Relaxed surfaces of TaHf2N3 (P-3m1)

Miller indices refer to the conventional cell with roughly a = 3.2 Å, c = 7.7 Å. A slab's termination, or an adsorbate's site, needn't be the most stable one. Unless it was free, the lattice is the bulk crystal's, which may come from another functional.

A (10-12) slab (10 Hf, 15 N and 5 Ta atoms), relaxed in r2SCAN with the first 6 atoms held:
30
Lattice="3.173 0 0 0 9.4878 0 0 0 24.0063" pbc="T T F"
Hf 1.586 1.583 12.026
N 0 3.156 12.021
Ta 1.586 4.713 12.003
N 0 6.269 11.986
Hf 1.586 7.843 11.98
N 0 9.457 12.003
N 0 6.371 7.35
N 0 3.172 7.445
N 0 9.418 7.386
Hf 1.586 1.538 7.621
Hf 1.586 4.802 7.642
Ta 1.586 7.869 7.727
Ta 0 6.325 9.709
Hf 0 9.473 9.731
N 1.586 1.578 9.783
Hf 0 3.168 9.767
N 1.586 4.76 9.787
N 1.586 7.885 9.813
N 1.586 1.541 14.193
N 1.586 4.666 14.219
Hf 0 6.257 14.24
N 1.586 7.847 14.224
Ta 0 3.101 14.298
Hf 0 9.44 14.276
Ta 1.586 1.557 16.279
Hf 1.586 4.624 16.364
Hf 1.586 7.888 16.385
N 0 0.008 16.621
N 0 6.254 16.561
N 0 3.055 16.657

A (10-13) slab (24 Hf, 36 N and 12 Ta atoms), relaxed in r2SCAN with the first 26 atoms held:
72
Lattice="3.173 0 0 0 22.6073 0 0 0 26.2807" pbc="T T F"
Ta 1.586 7.296 11.26
Ta 0 18.599 11.26
N 0 8.825 11.551
N 1.586 20.128 11.551
Hf 1.586 10.368 11.858
Hf 0 21.672 11.858
N 1.586 0.642 12.2
N 0 11.946 12.2
Hf 0 2.219 12.543
Hf 1.586 13.523 12.543
N 1.586 3.763 12.849
N 0 15.066 12.849
Ta 0 5.292 13.14
Ta 1.586 16.595 13.14
N 1.586 6.821 13.431
N 0 18.124 13.431
Hf 0 8.364 13.738
Hf 1.586 19.668 13.738
N 1.586 9.942 14.08
N 0 21.245 14.08
Hf 1.586 0.215 14.423
Hf 0 11.519 14.423
N 0 1.759 14.729
N 1.586 13.062 14.729
Ta 1.586 3.288 15.02
Ta 0 14.591 15.02
N 1.586 1.613 7.657
Ta 0 0.142 7.818
N 0 13.138 7.947
Hf 0 3.064 8.227
Hf 1.586 14.409 8.206
N 1.586 4.685 8.412
N 0 16.047 8.447
Hf 0 6.215 8.883
N 1.586 7.771 8.889
Hf 1.586 17.565 8.9
N 0 19.09 8.923
Ta 1.586 20.459 9.431
Ta 0 9.144 9.532
N 1.586 10.703 9.607
N 0 22.065 9.734
Hf 0 12.224 9.774
Hf 1.586 1.076 9.985
N 1.586 13.912 10.288
N 0 2.683 10.357
Hf 1.586 4.247 10.683
Hf 0 15.533 10.691
N 0 5.771 10.982
N 1.586 17.067 10.973
N 0 4.82 15.308
N 1.586 16.116 15.298
Hf 1.586 6.354 15.589
Hf 0 17.64 15.597
N 1.586 19.204 15.924
N 0 7.975 15.993
Hf 0 20.811 16.295
Hf 1.586 9.663 16.507
N 1.586 22.429 16.546
N 0 11.184 16.674
Ta 1.586 12.743 16.749
Ta 0 1.428 16.85
N 1.586 2.798 17.358
Hf 0 4.322 17.381
N 0 14.116 17.392
Hf 1.586 15.672 17.397
N 1.586 5.84 17.834
N 0 17.202 17.869
Hf 0 7.478 18.074
Hf 1.586 18.823 18.053
N 1.586 8.749 18.334
Ta 1.586 21.745 18.463
N 0 20.274 18.624

A (10-13) slab (12 Hf, 18 N and 6 Ta atoms), relaxed in r2SCAN with the first 14 atoms held:
36
Lattice="3.173 0 0 1.5865 11.3036 0 0 0 25.9895" pbc="T T F"
N 3.173 5.767 10.969
Ta 1.586 7.296 11.26
N 3.173 8.825 11.551
Hf 1.586 10.368 11.858
N 1.586 0.642 12.2
Hf 3.173 2.219 12.543
N 1.586 3.763 12.849
Ta 3.173 5.292 13.14
N 1.586 6.821 13.431
Hf 3.173 8.364 13.738
N 1.586 9.942 14.08
Hf 1.586 0.215 14.423
N 3.173 1.759 14.729
Ta 1.586 3.288 15.02
N 1.586 1.59 7.648
Ta 3.173 0.116 7.808
Hf 3.173 3.04 8.219
N 1.586 4.659 8.417
Hf 3.173 6.212 8.874
N 1.586 7.743 8.909
Ta 3.173 9.118 9.415
N 1.586 10.735 9.733
Hf 1.586 1.061 9.972
N 3.173 2.67 10.357
Hf 1.586 4.227 10.669
N 3.173 4.805 15.3
Hf 1.586 6.328 15.582
N 3.173 7.946 15.991
Hf 1.586 9.643 16.489
Ta 3.173 1.37 16.731
N 3.173 11.147 16.7
N 1.586 2.756 17.366
Hf 3.173 4.303 17.374
N 1.586 5.801 17.835
Hf 3.173 7.463 18.071
N 1.586 8.72 18.33

A (10-11) slab (10 Hf, 15 N and 5 Ta atoms), relaxed in r2SCAN with the first 12 atoms held:
30
Lattice="3.173 0 0 1.5865 8.2077 0 0 0 27.5047" pbc="T T F"
N 1.586 2.724 11.384
Hf 3.173 1.165 11.802
N 3.173 7.86 12.237
Ta 1.586 6.368 12.679
N 3.173 4.875 13.12
Hf 1.586 3.363 13.555
N 3.173 1.804 13.973
Hf 1.586 0.245 14.391
N 1.586 6.94 14.826
Ta 3.173 5.448 15.268
N 1.586 3.955 15.71
Hf 3.173 2.443 16.144
N 3.173 6.599 7.739
Ta 1.587 8.059 7.855
Hf 1.587 5.246 8.452
N 3.173 3.705 8.773
Hf 1.587 2.215 9.14
N 3.173 0.676 9.729
Ta 3.173 7.346 9.983
N 1.587 5.807 10.52
Hf 3.173 4.274 11.007
N 1.586 0.875 16.58
Hf 1.586 7.53 16.931
N 3.173 6 17.467
Ta 1.587 4.412 17.969
N 3.173 2.998 18.389
Hf 1.586 1.493 18.626
N 3.173 0.001 19.169
Hf 3.173 6.569 19.483
N 1.586 5.297 19.788

A (10-11) slab (20 Hf, 30 N and 10 Ta atoms), relaxed in r2SCAN with the first 22 atoms held:
60
Lattice="3.173 0 0 0 16.4154 0 0 0 27.9464" pbc="T T F"
Hf 0 1.165 11.802
Hf 1.586 9.372 11.802
N 0 7.86 12.237
N 1.586 16.068 12.237
Ta 1.586 6.368 12.679
Ta 0 14.575 12.679
N 0 4.875 13.12
N 1.586 13.083 13.12
Hf 1.586 3.363 13.555
Hf 0 11.571 13.555
N 0 1.804 13.973
N 1.586 10.012 13.973
Hf 1.586 0.245 14.391
Hf 0 8.452 14.391
N 1.586 6.94 14.826
N 0 15.148 14.826
Ta 0 5.448 15.268
Ta 1.586 13.656 15.268
N 1.586 3.955 15.71
N 0 12.163 15.71
Hf 0 2.443 16.144
Hf 1.586 10.651 16.144
N 1.586 14.723 7.75
Ta 0 16.2 7.851
N 0 6.566 8.162
Hf 1.586 5.304 8.457
Hf 0 13.376 8.455
N 0 3.674 8.786
N 1.586 11.818 8.773
Hf 1.586 2.165 9.099
Hf 0 10.318 9.325
N 1.586 8.824 9.557
N 0 0.645 9.727
Ta 0 7.424 9.996
Ta 1.586 15.521 9.97
N 1.586 5.815 10.488
N 0 13.986 10.518
Hf 0 4.259 11.009
Hf 1.586 12.471 11.005
N 1.586 2.706 11.326
N 0 10.934 11.384
N 1.586 0.902 16.621
N 0 9.089 16.563
Hf 1.586 7.552 16.941
Hf 0 15.765 16.937
N 0 6.037 17.429
N 1.586 14.208 17.459
Ta 1.586 4.502 17.977
Ta 0 12.599 17.95
N 0 2.963 18.219
N 1.586 11.199 18.39
Hf 0 9.705 18.622
Hf 1.586 1.443 18.847
N 1.586 8.205 19.174
N 0 16.35 19.161
Hf 0 6.648 19.491
Hf 1.586 14.719 19.489
N 0 13.457 19.784
Ta 0 3.824 20.096
N 1.586 5.3 20.196

A (30-32) slab (24 Hf, 36 N and 12 Ta atoms), relaxed in r2SCAN with the first 32 atoms held:
72
Lattice="3.173 0 0 0 23.8441 0 0 0 27.167" pbc="T T F"
N 0 2.496 11.355
Ta 1.586 14.418 11.355
N 1.586 7.695 11.645
Hf 0 19.686 11.662
Hf 1.586 0.992 11.94
N 0 12.983 11.956
Ta 0 6.259 12.247
N 1.586 18.181 12.247
N 0 23.38 12.537
Hf 1.586 11.527 12.553
N 1.586 4.823 12.848
Hf 0 16.677 12.831
N 0 10.022 13.138
Ta 1.586 21.944 13.138
Hf 0 3.367 13.444
N 1.586 15.221 13.428
Hf 1.586 8.517 13.723
N 0 20.508 13.739
N 1.586 1.863 14.029
Ta 0 13.785 14.029
N 0 7.062 14.319
Hf 1.586 19.052 14.335
Hf 0 0.358 14.614
N 1.586 12.349 14.63
Ta 1.586 5.626 14.92
N 0 17.548 14.92
Hf 0 10.893 15.227
N 1.586 22.747 15.21
N 0 4.19 15.522
Hf 1.586 16.043 15.505
N 1.586 9.389 15.812
Ta 0 21.311 15.812
N 1.586 5.966 7.798
Hf 0 4.685 8.177
N 1.586 3.073 8.634
N 0 21.589 8.647
Hf 1.586 20.335 9.077
Hf 0 1.666 9.369
N 0 18.721 9.526
Ta 1.586 6.795 9.608
N 1.586 13.463 9.55
N 1.586 0.181 9.784
Hf 0 12.239 9.957
N 0 5.419 10.159
Hf 1.586 17.331 10.269
Ta 0 22.657 10.343
N 1.586 10.64 10.456
N 0 15.848 10.745
Hf 1.586 3.995 10.798
Hf 0 9.163 10.931
N 1.586 21.163 11.011
N 0 14.572 16.13
Hf 1.586 2.713 16.266
N 1.586 19.783 16.32
Hf 0 7.867 16.375
N 0 1.202 16.708
Ta 1.586 13.098 16.813
N 1.586 6.447 17.026
Hf 0 18.328 17.129
N 0 11.589 17.245
Hf 1.586 23.535 17.227
Ta 0 5.045 17.543
N 1.586 16.856 17.631
Hf 1.586 10.144 18.018
N 0 22.259 18.05
Hf 0 15.358 18.134
Ta 1.586 20.808 18.089
N 0 8.691 18.534
Hf 1.586 7.098 19.03
Ta 0 12.621 19.025
N 1.586 14.082 18.976
N 0 5.827 19.38

A (20-21) slab (16 Hf, 24 N and 8 Ta atoms), relaxed in r2SCAN with the first 21 atoms held:
48
Lattice="3.173 0 0 1.5865 15.7103 0 0 0 27.1641" pbc="T T F"
N 1.586 8.053 11.548
N 3.173 2.846 11.553
N 3.173 13.35 11.558
Hf 1.586 1.377 12.222
Ta 3.173 6.654 12.229
Hf 1.586 11.93 12.236
N 1.586 5.254 12.911
N 3.173 10.461 12.906
N 1.586 15.668 12.9
Hf 3.173 3.834 13.589
Hf 1.586 8.992 13.575
Ta 3.173 14.268 13.582
N 1.586 2.366 14.258
N 3.173 7.572 14.253
N 1.586 12.869 14.264
Hf 3.173 0.897 14.928
Ta 1.586 6.173 14.935
Hf 3.173 11.449 14.942
N 3.173 4.774 15.617
N 1.586 9.98 15.611
N 3.173 15.187 15.606
N 1.586 6.195 7.788
Hf 3.173 4.944 8.21
Ta 3.173 15.123 8.54
N 1.586 13.67 8.669
N 1.586 3.382 8.794
Hf 3.173 1.954 9.391
Ta 1.586 7.081 9.576
Hf 3.173 12.446 9.59
N 3.173 5.714 10.173
N 1.586 10.974 10.189
N 1.586 0.559 10.252
Hf 3.173 9.491 10.72
Ta 1.586 14.787 10.778
Hf 1.586 4.333 10.901
Hf 3.173 8.508 16.255
Hf 1.586 3.34 16.407
Ta 1.586 13.7 16.37
N 3.173 1.887 16.979
N 1.586 7.126 16.973
N 3.173 12.366 17.038
Hf 1.586 0.331 17.547
Hf 1.586 10.92 17.549
Ta 3.173 5.788 17.598
N 1.586 14.828 18.038
N 3.173 9.559 18.36
Hf 1.586 7.97 18.911
N 3.173 6.716 19.361

A (20-27) slab (24 Hf, 36 N and 12 Ta atoms), relaxed in r2SCAN with the first 30 atoms held:
72
Lattice="3.173 0 0 1.5865 24.683 0 0 0 24.9566" pbc="T T F"
N 3.173 11.553 10.545
N 1.586 19.761 10.521
N 1.586 3.344 10.569
Hf 3.173 21.277 10.944
Ta 3.173 4.847 10.975
Hf 1.586 13.1 11.007
N 1.586 6.349 11.382
N 3.173 14.615 11.43
N 1.586 22.824 11.406
Hf 3.173 7.865 11.805
Ta 1.586 16.118 11.836
Hf 3.173 24.37 11.868
N 3.173 17.62 12.243
N 3.173 1.203 12.291
N 1.586 9.411 12.267
Ta 1.586 2.705 12.697
Hf 3.173 10.958 12.729
Hf 1.586 19.135 12.666
N 3.173 4.208 13.104
N 3.173 20.682 13.128
N 1.586 12.474 13.152
Hf 1.586 5.723 13.527
Ta 3.173 13.976 13.558
Hf 1.586 22.229 13.59
N 3.173 7.27 13.989
N 1.586 15.479 13.965
N 3.173 23.744 14.013
Ta 3.173 0.564 14.419
Hf 3.173 16.994 14.388
Hf 1.586 8.817 14.451
Hf 1.587 0.98 7.674
Ta 3.173 9.171 7.832
N 1.586 10.639 7.783
Hf 1.586 17.508 7.772
N 3.173 19.024 7.781
N 3.173 2.473 7.915
Hf 3.173 12.042 8.437
Hf 1.586 3.946 8.529
Ta 1.587 20.306 8.542
N 3.173 5.486 8.667
N 3.173 21.835 8.717
N 1.586 13.625 8.787
Hf 1.586 23.331 9.125
Hf 3.173 15.136 9.157
Ta 1.586 6.806 9.284
N 1.586 0.227 9.719
N 3.173 8.374 9.719
N 1.586 16.67 9.763
Hf 3.173 1.772 10.136
Hf 1.586 9.978 10.063
Ta 3.173 18.237 10.065
N 1.587 2.151 14.847
N 3.173 10.421 14.834
N 1.587 18.567 14.889
Ta 1.587 12.001 15.341
Hf 3.173 3.686 15.506
Hf 3.173 20.197 15.509
N 1.587 5.207 15.707
N 3.173 13.346 15.811
N 1.587 21.691 15.816
Hf 1.586 14.851 16
Ta 3.173 23.194 15.972
Hf 3.173 6.798 16.087
N 3.173 16.314 16.578
N 1.587 24.51 16.675
N 1.586 8.166 16.764
Ta 3.173 9.763 16.752
Hf 1.587 1.435 16.886
Hf 1.587 17.933 16.945
N 1.586 10.973 17.148
N 3.173 2.714 17.259
N 3.173 19.174 17.287

A (30-31) slab (24 Hf, 36 N and 12 Ta atoms), relaxed in r2SCAN with the first 31 atoms held:
72
Lattice="3.173 0 0 1.5865 23.3643 0 0 0 28.0304" pbc="T T F"
N 3.173 3.194 11.741
Hf 1.586 12.302 11.898
N 3.173 21.36 12.048
Ta 3.173 7.034 12.196
N 1.586 16.072 12.344
Hf 1.586 1.766 12.494
N 3.173 10.874 12.651
Hf 1.586 19.982 12.807
N 1.586 5.676 12.958
Ta 3.173 14.714 13.106
N 3.173 0.388 13.254
Hf 1.586 9.446 13.404
N 3.173 18.555 13.56
Hf 3.173 4.298 13.717
N 1.586 13.357 13.867
Ta 3.173 22.395 14.015
N 3.173 8.068 14.163
Hf 1.586 17.127 14.314
N 1.586 2.871 14.47
Hf 3.173 11.979 14.626
N 1.586 21.037 14.777
Ta 1.586 6.711 14.925
N 3.173 15.749 15.073
Hf 3.173 1.443 15.223
N 1.586 10.551 15.38
Hf 3.173 19.659 15.536
N 3.173 5.353 15.686
Ta 1.586 14.391 15.834
N 1.586 0.065 15.982
Hf 3.173 9.123 16.133
N 1.586 18.231 16.289
N 1.586 6.343 7.812
Hf 3.173 5.123 8.288
N 1.586 13.97 8.7
Ta 3.173 22.956 8.932
N 1.586 3.565 8.956
N 1.586 21.513 9.149
Hf 3.173 12.751 9.196
Hf 3.173 2.193 9.635
Ta 1.586 7.31 9.574
N 1.587 11.22 9.891
Hf 3.173 20.343 10.136
N 3.173 5.97 10.21
Ta 1.586 14.977 10.429
Hf 3.173 9.793 10.541
N 1.587 0.84 10.57
N 1.587 18.908 10.82
Hf 1.586 4.646 11.005
N 3.173 13.645 11.106
Ta 1.586 22.753 11.186
Hf 3.173 17.452 11.434
N 1.587 8.459 11.479
Hf 1.586 3.961 16.554
N 3.173 12.983 16.565
Ta 1.586 21.985 16.829
N 1.587 7.782 16.92
Hf 3.173 16.796 17.013
N 3.173 2.547 17.213
Hf 1.587 11.646 17.494
Ta 3.173 6.457 17.601
N 3.173 20.691 17.577
N 1.587 15.466 17.808
Hf 1.586 1.025 17.874
N 3.173 10.218 18.144
Hf 1.587 19.279 18.172
N 1.586 23.209 18.432
Ta 3.173 14.153 18.482
Hf 1.586 8.686 18.827
N 3.173 17.964 19.051
N 3.173 7.46 19.328
Hf 1.587 16.396 19.698
N 3.173 15.173 20.206
